Relaxed point defects in Mg2GeO4 (Pnma)

Each is one defect in a periodic cell, named by the atoms that it adds and removes. Nearby atoms may have rearranged, and its site needn't be the most stable one. Unless it was free, the lattice is the bulk crystal's, which may come from another functional.

Bi in place of one Mg atom (BiGe16Mg31O64, charge +2, atomic moments summing to 0.9 μB), loosely relaxed in HSE06:
112
Lattice="0 -6.0233 -9.8262 0 6.0233 -9.8262 10.2929 -6.0233 0" pbc="T T T"
O 1.677 -0.212 -18.379
Ge 0.92 -1.622 -17.501
Mg 5.148 -3.017 -17.194
Ge 9.162 -4.52 -16.887
O 6.101 -1.508 -16.17
O 8.551 -5.926 -16.034
O 8.551 -3.113 -16.034
O 0.498 1.503 -16.004
O 5.76 -4.52 -15.858
O 3.44 -3.13 -15.895
O 3.512 0.133 -15.858
O 0.95 -1.477 -15.772
Ge 4.158 -4.519 -15.051
Mg 10.203 -6.065 -14.695
Mg 7.401 -4.52 -14.654
Mg 10.203 -2.976 -14.695
Mg 2.828 -1.56 -14.728
Ge 6.134 -1.501 -14.426
O 9.302 -4.52 -13.725
O 6.842 -6.157 -13.576
O 6.843 -2.883 -13.576
O 4.526 -1.49 -13.624
O 1.68 -0.122 -13.457
O 9.662 -7.554 -13.399
O 1.699 -2.891 -13.434
O 4.194 -4.52 -13.305
Ge 0.975 -1.504 -12.593
Mg 5.153 -6.037 -12.305
Mg 2.297 -4.52 -12.317
Mg 5.153 -3.003 -12.305
Mg 5.164 -0.006 -12.265
Mg 2.298 1.503 -12.329
Mg 7.974 -7.531 -12.243
Mg 7.974 -1.509 -12.242
Ge 9.297 -4.52 -11.981
O 6.092 -7.531 -11.262
O 6.092 -1.509 -11.262
O 0.614 1.503 -11.186
O 8.578 -9.161 -11.129
O 8.597 -5.911 -11.134
O 0.61 -4.52 -11.139
O 8.596 -3.129 -11.134
O 8.578 0.121 -11.129
O 3.455 -5.91 -10.97
O 5.806 -4.52 -10.99
O 3.455 -3.128 -10.97
O 3.451 0.124 -10.995
O 3.451 2.884 -10.995
O 5.767 1.503 -10.95
O 0.949 -1.506 -10.848
O 0.949 4.512 -10.848
Ge 4.219 -4.519 -10.202
Ge 4.168 1.504 -10.141
Mg 10.223 -9.003 -9.867
Mg 2.864 -7.576 -9.899
Mg 10.287 -6.006 -9.867
Mg 10.287 -3.035 -9.867
Mg 2.863 -1.463 -9.899
Mg 10.223 -0.037 -9.867
Mg 7.481 -4.52 -9.805
Mg 7.436 1.503 -9.815
Ge 6.132 -7.544 -9.522
Ge 6.132 -1.496 -9.521
O 9.382 -10.543 -8.783
O 9.356 -4.52 -8.809
O 6.854 -8.923 -8.67
O 4.532 -7.516 -8.696
O 6.863 -6.151 -8.687
O 6.862 -2.89 -8.686
O 4.532 -1.523 -8.696
O 6.854 -0.117 -8.67
O 1.677 -2.805 -8.553
O 9.652 -7.516 -8.512
O 9.653 -1.524 -8.512
O 1.696 -0.088 -8.548
O 1.696 3.094 -8.548
O 4.298 -4.52 -8.426
O 4.201 1.503 -8.397
Ge 0.92 -1.395 -7.674
Mg 5.265 -6.041 -7.388
Bi 2.289 -4.52 -7.373
Mg 5.264 -2.999 -7.388
Mg 5.148 0.001 -7.368
Mg 2.336 1.503 -7.401
Mg 7.968 -7.512 -7.342
Mg 7.968 -1.528 -7.342
Ge 9.328 -4.52 -7.066
O 6.1 -1.509 -6.344
O 0.638 1.503 -6.253
O 8.621 -5.912 -6.221
O 8.621 -3.128 -6.221
O 5.833 -4.52 -6.063
O 3.44 0.115 -6.069
O 3.513 -3.149 -6.032
O 0.95 -1.54 -5.945
Ge 4.31 -4.52 -5.164
Mg 7.512 -4.52 -4.863
Mg 2.828 -1.456 -4.902
Mg 0.01 0.008 -4.902
Mg 0.01 2.998 -4.902
Ge 6.133 -1.516 -4.6
O 9.362 -4.52 -3.886
O 6.837 -6.125 -3.77
O 6.836 -2.915 -3.77
O 4.526 -1.526 -3.797
O 9.662 -7.51 -3.573
O 1.68 -2.896 -3.631
O 1.699 -0.126 -3.608
O 4.218 -4.52 -3.452
Ge 0.975 -1.514 -2.767
Mg 5.164 -3.011 -2.438
Ge 9.309 -4.52 -2.145

Bi in place of one Mg atom (BiGe16Mg31O64, charge +1), loosely relaxed in HSE06:
112
Lattice="0 -6.0233 -9.8262 0 6.0233 -9.8262 10.2929 -6.0233 0" pbc="T T T"
O 1.653 -0.269 -18.44
Ge 0.912 -1.624 -17.525
Mg 5.138 -3.013 -17.189
Ge 9.152 -4.518 -16.877
O 6.101 -1.515 -16.168
O 8.505 -5.926 -16.041
O 8.505 -3.11 -16.04
O 0.441 1.505 -15.981
O 5.742 -4.518 -15.855
O 3.428 -3.129 -15.893
O 0.942 -1.476 -15.789
O 3.599 0.094 -15.813
Ge 4.142 -4.518 -15.047
Mg 10.187 -6.05 -14.722
Mg 7.389 -4.518 -14.662
Mg 10.188 -2.986 -14.722
Mg 2.841 -1.525 -14.745
Ge 6.118 -1.5 -14.425
O 9.278 -4.518 -13.722
O 6.838 -6.157 -13.575
O 6.838 -2.88 -13.575
O 4.523 -1.509 -13.598
O 1.672 -0.114 -13.472
O 9.652 -7.545 -13.418
O 1.693 -2.884 -13.439
O 4.184 -4.518 -13.303
Ge 0.964 -1.493 -12.609
Mg 5.153 -6.032 -12.301
Mg 2.299 -4.518 -12.308
Mg 5.153 -3.004 -12.301
Mg 5.151 -0.006 -12.26
Mg 2.295 1.505 -12.34
Mg 7.969 -7.53 -12.245
Mg 7.969 -1.506 -12.246
Ge 9.28 -4.518 -11.983
O 6.09 -7.533 -11.257
O 6.091 -1.503 -11.257
O 0.6 1.505 -11.196
O 8.58 -9.158 -11.13
O 8.583 -5.908 -11.133
O 0.611 -4.518 -11.135
O 8.583 -3.128 -11.133
O 8.581 0.123 -11.13
O 3.463 -5.901 -10.967
O 5.815 -4.518 -11.015
O 3.465 -3.134 -10.968
O 3.439 0.122 -10.988
O 3.439 2.888 -10.988
O 0.929 -1.487 -10.87
O 5.756 1.505 -10.941
O 0.93 4.497 -10.87
Ge 4.242 -4.518 -10.186
Ge 4.153 1.505 -10.135
Mg 10.235 -8.993 -9.852
Mg 2.838 -7.56 -9.89
Mg 10.273 -6 -9.868
Mg 10.274 -3.037 -9.869
Mg 2.838 -1.477 -9.89
Mg 10.234 -0.043 -9.852
Mg 7.459 -4.518 -9.794
Mg 7.434 1.505 -9.81
Ge 6.122 -7.545 -9.516
Ge 6.122 -1.49 -9.516
O 9.364 -10.542 -8.782
O 9.332 -4.518 -8.811
O 6.838 -8.931 -8.671
O 4.524 -7.522 -8.693
O 6.865 -6.163 -8.681
O 6.864 -2.873 -8.681
O 4.524 -1.512 -8.693
O 6.839 -0.105 -8.671
O 1.657 -2.742 -8.614
O 1.665 3.059 -8.55
O 9.625 -7.493 -8.513
O 9.624 -1.545 -8.514
O 1.664 -0.047 -8.549
O 4.392 -4.518 -8.439
O 4.192 1.506 -8.391
Ge 0.914 -1.39 -7.699
Mg 5.256 -6.031 -7.369
Bi 2.265 -4.516 -7.394
Mg 5.253 -3.003 -7.369
Mg 5.139 0.002 -7.363
Mg 2.32 1.506 -7.403
Mg 7.96 -7.508 -7.34
Mg 7.959 -1.528 -7.34
Ge 9.319 -4.518 -7.068
O 6.101 -1.497 -6.341
O 8.619 -5.908 -6.216
O 8.619 -3.127 -6.216
O 0.628 1.506 -6.248
O 5.869 -4.518 -6.054
O 3.428 0.117 -6.067
O 3.601 -3.105 -5.985
O 0.942 -1.535 -5.962
Ge 4.329 -4.517 -5.164
Mg 7.51 -4.518 -4.857
Mg 2.841 -1.488 -4.919
Mg 0.012 0.007 -4.911
Mg 0.012 3.004 -4.911
Ge 6.118 -1.513 -4.598
O 9.362 -4.518 -3.885
O 6.831 -6.13 -3.763
O 6.831 -2.907 -3.763
O 4.524 -1.504 -3.771
O 9.652 -7.514 -3.591
O 1.671 -2.9 -3.645
O 1.693 -0.129 -3.612
O 4.225 -4.518 -3.44
Ge 0.964 -1.521 -2.783
Mg 5.151 -3.007 -2.434
Ge 9.315 -4.518 -2.143
